Relaxed surfaces of Ca2Ba8V6O25 (P3)

Miller indices refer to the conventional cell with roughly a = 10.3 Å, c = 7.6 Å. A slab's termination, or an adsorbate's site, needn't be the most stable one. Unless it was free, the lattice is the bulk crystal's, which may come from another functional.

A (0001) slab (16 Ba, 4 Ca, 50 O and 12 V atoms), relaxed in r2SCAN with the first 39 atoms held:
82
Lattice="10.269 0 0 -5.1345 8.8932 0 0 0 30.5186" pbc="T T F"
O 7.548 0.454 12.159
O 1.754 2.129 12.159
O 6.102 6.31 12.159
O 4.868 1.159 12.813
O 6.831 3.637 12.813
O 3.704 4.097 12.813
V 6.25 0.23 13.231
V 2.209 3.366 13.231
V 6.945 5.298 13.231
O 0.908 4.471 13.349
O -1.717 5.871 13.349
O 0.808 7.445 13.349
Ba -1.047 2.096 13.49
Ba 3.842 6.938 13.49
Ba -2.795 8.752 13.49
O 0 0 14.628
O 6.817 0.847 14.727
O 2.459 2.566 14.727
O 6.127 5.481 14.727
Ba 5.134 2.964 15.058
Ba 0 5.929 15.46
O -0.938 3.371 15.839
O 2.684 6.395 15.839
O -1.746 8.02 15.839
Ba 7.687 0.141 17.104
Ba 1.413 2.165 17.104
Ba 6.303 6.587 17.104
O 4.263 1.457 17.198
O 6.875 2.963 17.198
O 4.265 4.473 17.198
V -1.775 3.516 17.323
V 2.977 5.598 17.323
V -1.202 8.673 17.323
O 1.487 4.85 17.76
O -1.677 5.181 17.76
O 0.191 7.756 17.76
O -0.931 2.447 18.339
O 3.481 6.863 18.339
O -2.55 8.476 18.339
Ba 0 5.929 8.107
O -0.768 3.428 8.216
O 2.55 6.514 8.216
O -1.781 7.845 8.216
O 4.22 1.371 9.565
O 6.972 2.969 9.565
O 4.212 4.553 9.565
Ba 7.419 0.229 9.707
Ba 1.623 2.354 9.707
V -1.661 3.442 9.679
V 2.984 5.733 9.679
Ba 6.361 6.31 9.707
V -1.323 8.611 9.679
O 1.497 4.981 10.186
O -1.569 5.106 10.186
O 0.072 7.699 10.186
O -0.857 2.292 10.64
O 3.578 7.005 10.64
O -2.721 8.489 10.64
Ca 5.134 2.964 11.267
Ca 0 5.929 11.827
Ca 5.134 2.964 18.917
Ca 0 5.929 19.538
O 7.436 0.664 19.562
O 1.991 2.122 19.562
O 5.976 6.108 19.562
O 4.83 1.194 20.452
O 6.82 3.586 20.452
O 3.754 4.114 20.452
V 6.291 0.317 20.771
V 2.264 3.287 20.771
V 6.849 5.289 20.771
O 0.892 4.292 20.866
O -1.864 5.974 20.866
O 0.971 7.52 20.866
Ba -1.056 2.141 21.017
Ba 3.808 6.908 21.017
Ba -2.752 8.737 21.017
O 0 0 21.241
O 6.902 1.002 22.209
O 2.551 2.415 22.209
O 5.951 5.476 22.209
Ba 5.134 2.964 22.497

A (10-10) slab (16 Ba, 4 Ca, 50 O and 12 V atoms), relaxed in r2SCAN with the first 43 atoms held:
82
Lattice="7.5604 0 0 0 10.269 0 0 0 33.5536" pbc="T T F"
Ba 5.333 3.966 12.303
O 4.068 7.585 12.494
O 0.388 4.167 12.58
Ba 3.689 0 12.961
Ca 7.528 0 12.961
O 1.577 1.717 13.019
V 5.551 7.292 13.292
O 2.956 4.142 13.409
V 1.46 3.324 13.592
O 5.989 1.677 13.709
O 5.989 8.782 14.039
O 5.427 6.004 14.417
O 1.577 9.361 14.419
O 1.042 6.565 14.792
O 1.042 3.438 15.253
V 5.551 1.775 15.374
O 4.068 0.938 15.518
V 1.46 8.06 15.524
O 5.427 3.394 15.926
Ba 3.287 5.134 15.925
Ca 7.079 5.134 15.925
O 2.956 7.81 16.324
O 6.568 0.931 16.442
Ba 5.333 8.856 16.724
Ba 1.719 1.047 16.793
O 0.388 8.515 16.76
O 5.427 6.006 17.432
O 1.042 5.401 17.73
O 2.956 3.451 18.043
O 0.388 2.721 18.436
Ba 5.333 2.582 18.748
V 1.46 4.019 18.66
O 2.856 0 18.89
Ba 1.719 7.93 19.031
V 5.551 6.337 19.11
O 6.568 7.684 19.307
O 4.068 6.88 19.763
O 5.989 4.944 20.027
O 1.577 4.326 20.338
Ba 1.719 1.292 20.845
O 6.568 1.654 20.92
Ba 5.333 9.1 21.196
O 4.068 2.451 21.388
Ba 1.874 6.217 8.019
O 1.473 0.3 8.832
O 5.117 0.509 8.821
O 0.344 7.973 9.039
O 2.981 8.179 9.158
V 1.566 9.103 9.588
O 2.137 4.983 9.856
Ba 5.472 8.268 9.853
V 5.419 1.293 10.248
O 6.511 2.608 10.212
Ba 1.565 2.55 10.258
O 4.004 1.906 11.039
O 1.476 9.316 11.305
O 5.946 10.263 11.306
Ba 1.658 6.442 11.969
O 6.58 6.868 12.001
Ba 3.648 5.194 21.948
Ca 7.541 5.16 21.989
O 1.521 6.874 21.958
O 0.298 9.417 21.987
V 5.538 2.197 22.157
O 3.027 9.2 22.271
O 5.872 6.84 22.424
V 1.543 8.438 22.649
O 5.949 3.704 22.86
O 5.428 0.982 23.378
O 1.54 3.923 23.376
O 1.673 1.178 23.53
Ca 7.338 0.048 24.247
V 5.751 6.95 24.152
O 1.388 8.616 24.334
V 1.618 2.624 24.464
O 4.326 6.103 24.519
O 5.739 8.646 24.632
O 6.949 5.968 24.785
Ba 3.546 10.076 24.785
O 0.16 2.306 25.36
O 3.085 2.539 25.368
Ba 5.542 3.861 25.396

A (10-12) slab (24 Ba, 6 Ca, 75 O and 18 V atoms), relaxed in r2SCAN with the first 54 atoms held:
123
Lattice="10.269 0 0 0 19.3265 0 0 0 27.8672" pbc="T T F"
V 1.81 0.219 11.704
O 8.839 18.278 11.789
V 2.977 10.281 11.873
O 6.888 16.211 11.957
O 1.696 17.854 11.969
O 6.043 18.831 12.136
O 4.265 9.197 12.198
O 3.481 11.843 12.314
O 8.591 10.068 12.439
V 7.343 17.768 12.459
O 1.487 9.764 12.568
O 2.414 14.669 12.612
V 8.494 8.365 12.688
O 6.875 7.807 12.789
O 10.003 15.574 12.938
O 0.992 0.973 13.009
O 3.389 3.745 13.04
Ba 1.413 7.037 13.015
Ba 4.087 16.701 13.195
O 4.263 6.422 13.378
Ba 5.134 1.673 13.509
Ca 0 11.359 13.563
O 7.818 2.25 13.675
V 1.115 14.882 13.686
Ba 7.687 5.174 13.807
O 6.102 11.874 13.8
O 9.338 7.779 14.041
V 3.932 4.927 14.149
Ba 7.474 14.642 14.07
O 7.594 17.617 14.15
Ca 5.134 8.455 14.309
Ba 0 18.114 14.298
O 0.808 13.383 14.451
Ba 1.169 2.921 14.764
Ba 3.842 12.973 14.78
O 1.683 16.035 14.822
O 5.325 4.253 14.91
O 4.196 18.794 14.858
O 8.552 11.935 15.067
O 5.134 15.217 15.062
O 2.585 5.143 15.162
V 6.945 11.361 15.183
O 3.704 10.094 15.268
V 8.112 2.096 15.352
O 1.754 8.026 15.436
O 6.831 9.67 15.448
O 0.908 10.647 15.615
O 9.4 1.012 15.677
O 8.615 3.659 15.793
O 3.457 1.884 15.917
V 2.209 9.584 15.938
O 6.621 1.579 16.047
O 7.548 6.485 16.091
V 3.359 0.18 16.167
O 4.407 15.245 8.192
O 3.55 7.109 8.524
O 1.516 5.022 8.641
O 0.738 7.645 8.972
O 7.623 3.568 9.124
V 2.08 6.573 9.101
V 3.682 16.166 9.395
O 4.358 17.746 9.381
O 1.975 15.907 9.537
O 4.852 4.216 9.648
O 8.51 11.816 9.576
Ba 6.651 15.14 9.648
Ba 9.335 5.461 9.807
O 9.334 14.566 9.875
Ba 0.095 9.801 10.075
V 6.348 3.688 10.222
O 2.648 10.5 10.22
Ca 5.074 0.282 10.262
O 0.971 0.731 10.347
Ba 2.437 13.35 10.418
Ba 2.33 3.525 10.597
V 9.009 13.051 10.626
O 2.442 6.287 10.805
Ba 4.954 6.779 10.765
O 4.362 15.344 10.769
Ca 0.216 16.51 10.871
O 6.206 2.122 10.978
O 6.872 4.93 11.313
O 9.28 7.664 11.348
Ba 9.025 1.86 11.364
O 0.131 12.436 11.443
Ba 6.342 11.021 11.503
O 3.418 0.857 11.579
O 7.601 13.303 11.586
O 10.247 4.06 11.695
O 1.733 18.936 16.223
O 4.873 7.394 16.411
O 8.519 15.002 16.4
O 6.18 12.147 16.48
Ba 6.522 18.253 16.487
Ba 9.247 8.406 16.642
O 2.562 13.708 16.943
O 9.391 17.733 16.938
Ca 4.942 3.343 17.045
Ba 0.096 12.945 17.035
V 6.269 6.716 17.189
O 0.556 2.829 17.315
Ba 2.282 16.408 17.448
O 4.194 18.893 17.493
Ca 0.241 0.539 17.629
Ba 2.439 6.431 17.591
O 2.499 9.391 17.597
V 8.943 16.188 17.587
O 0.047 6.555 17.659
Ba 5.887 14.446 17.717
Ba 5.049 9.944 17.76
O 5.983 5.193 17.939
O 3.101 3.772 18.198
O 6.829 7.93 18.238
Ba 8.995 4.737 18.257
O 10.261 15.511 18.391
O 7.467 16.427 18.413
O 4.377 12.324 18.627
V 3.008 13.351 18.612
V 1.632 2.977 18.694
O 1.679 1.329 19.136
O 3.574 14.926 19.062
O 1.59 12.76 19.244
O 0.761 3.953 19.729

A (11-22) slab (32 Ba, 8 Ca, 100 O and 24 V atoms), relaxed in r2SCAN with the first 67 atoms held:
164
Lattice="12.7519 0 0 0 17.7864 0 0 0 28.9807" pbc="T T F"
O 11.139 9.347 12.082
Ba 0.524 10.99 12.161
Ba 0.327 6.938 12.307
V 6.806 8.673 12.295
O 12.652 14.764 12.444
O 10.607 2.129 12.473
O 2.041 8.893 12.456
V 6.344 3.516 12.635
Ba 2.296 2.964 12.803
Ca 8.679 11.858 12.812
Ba 5.565 0.141 12.937
O 6.682 5.181 12.929
V 6.037 14.491 12.861
O 9.974 15.203 12.939
O 7.627 2.447 12.953
O 10.949 12.53 13.034
V 11.609 3.366 13.066
Ba 2.535 14.822 13.127
Ca 8.946 5.929 13.174
Ba 11.868 17.645 13.198
V 11.288 14.191 13.302
O 7.045 15.756 13.382
O 4.967 2.963 13.494
Ba 4.648 11.059 13.613
V 10.728 9.123 13.714
Ba 4.451 6.587 13.758
O 10.632 4.471 13.932
O 6.323 8.476 13.913
O 10.551 7.445 13.991
O 2.004 12.265 13.988
O 12.698 2.566 14.123
O 5.095 13.743 14.097
O 9.368 10.052 14.197
O 1.354 16.913 14.467
O 12.073 9.74 14.583
O 0.786 6.395 14.885
O 8.431 12.991 14.887
O 4.052 16.649 14.865
O 2.863 1.457 15.043
O 2.865 4.473 15.042
O 11.517 14.374 14.992
O 7.004 0.454 15.126
Ba 9.141 2.096 15.205
V 2.671 17.566 15.339
Ba 8.944 15.831 15.351
O 10.658 0 15.501
O 8.518 5.871 15.488
O 6.472 11.022 15.517
V 2.209 12.409 15.679
Ba 10.914 11.858 15.847
Ca 4.545 2.964 15.857
V 1.902 5.598 15.906
O 5.839 6.31 15.983
Ba 1.43 9.034 15.981
O 3.492 11.34 15.997
O 2.547 14.074 15.973
O 6.814 3.637 16.078
V 7.474 12.259 16.11
Ba 11.152 5.929 16.171
Ba 7.733 8.752 16.242
Ca 4.811 14.822 16.218
V 7.153 5.298 16.346
O 2.91 6.863 16.426
O 0.832 11.856 16.538
Ba 0.513 2.165 16.657
V 6.594 0.23 16.759
Ba 0.316 15.48 16.802
O 10.467 11.256 8.421
O 9.749 16.867 8.541
O 8.43 13.286 8.876
O 8.988 6.497 8.951
O 2.625 0.356 9.095
O 11.155 1.465 9.111
O 4.158 13.16 9.064
O 10.886 4.304 9.2
O 2.248 10.972 9.256
O 12.446 16.645 9.27
Ba 4.607 1.948 9.444
V 9.822 12.423 9.428
V 11.014 17.555 9.4
O 4.196 5.763 9.469
Ba 4.347 15.943 9.455
Ca 12.701 2.98 9.789
Ba 9.91 8.967 9.821
O 2.25 3.695 9.915
V 10.055 5.575 9.936
O 1.601 6.533 9.948
Ba 6.474 11.945 9.867
V 3.068 12.231 10.013
O 10.924 13.581 10.083
V 2.752 5.326 10.25
Ba 6.692 5.937 10.187
Ca 0.186 14.722 10.203
O 5.897 17.732 10.159
Ba 3.177 8.718 10.269
Ba 8.995 2.186 10.499
Ba 8.695 15.538 10.48
V 2.037 0.175 10.678
O 11.041 6.742 10.68
O 9.095 11.402 10.653
O 6.137 3.411 10.931
O 1.905 13.202 10.856
O 2.005 16.267 10.994
O 10.344 17.443 11.017
O 8.993 4.827 11.108
O 4.105 11.372 11.105
O 0.706 1.147 11.159
O 5.5 8.014 11.385
O 3.338 0.849 11.599
O 8.195 7.794 11.826
O 12.575 4.097 11.868
O 4.88 15.243 11.865
O 2.974 5.416 11.971
O 6.899 10.36 12.024
O 6.989 13.366 11.961
O 6.487 13.376 16.981
O 6.552 16.336 17.026
O 2.12 17.356 16.966
O 10.506 3.413 17.086
O 0.956 4.825 17.12
O 5.205 1.09 17.255
O 8.56 11.517 17.251
O 9.935 7.873 17.579
O 7.935 0.877 17.662
O 9.414 15.219 17.839
O 4.472 4.082 17.94
O 12.61 7.662 17.91
O 11.471 10.266 18.027
O 7.377 5.483 18.066
Ba 10.323 0.095 18.23
O 6.191 8.86 18.161
O 2.349 9.947 18.233
O 2.401 2.2 18.335
V 11.27 8.594 18.404
Ba 4.827 10.967 18.42
O 11.374 13.152 18.351
O 4.325 15.336 18.351
Ba 4.677 6.947 18.466
Ba 6.739 2.968 18.823
V 10.734 3.519 18.788
Ca 0.81 11.672 18.816
O 2.347 13.328 18.972
V 10.495 14.503 18.968
O 11.711 2.162 19.096
V 3.415 3.342 19.11
O 11.379 5.104 19.11
Ba 6.949 14.713 19.107
Ca 0.876 5.887 19.204
Ba 3.484 17.729 19.219
O 11.557 15.804 19.262
O 9.238 3.502 19.599
Ba 9.721 11.28 19.59
V 3.621 14.305 19.588
Ba 9.145 6.382 19.68
O 2.223 7.545 19.724
O 2.563 4.545 19.919
V 2.295 9.267 19.854
O 10.72 8.487 20.006
O 5.003 13.36 20.03
O 4.472 2.387 20.072
O 9.458 13.864 20.173
O 3.799 9.691 20.449
O 0.976 10.141 20.487
O 3.136 15.482 20.674
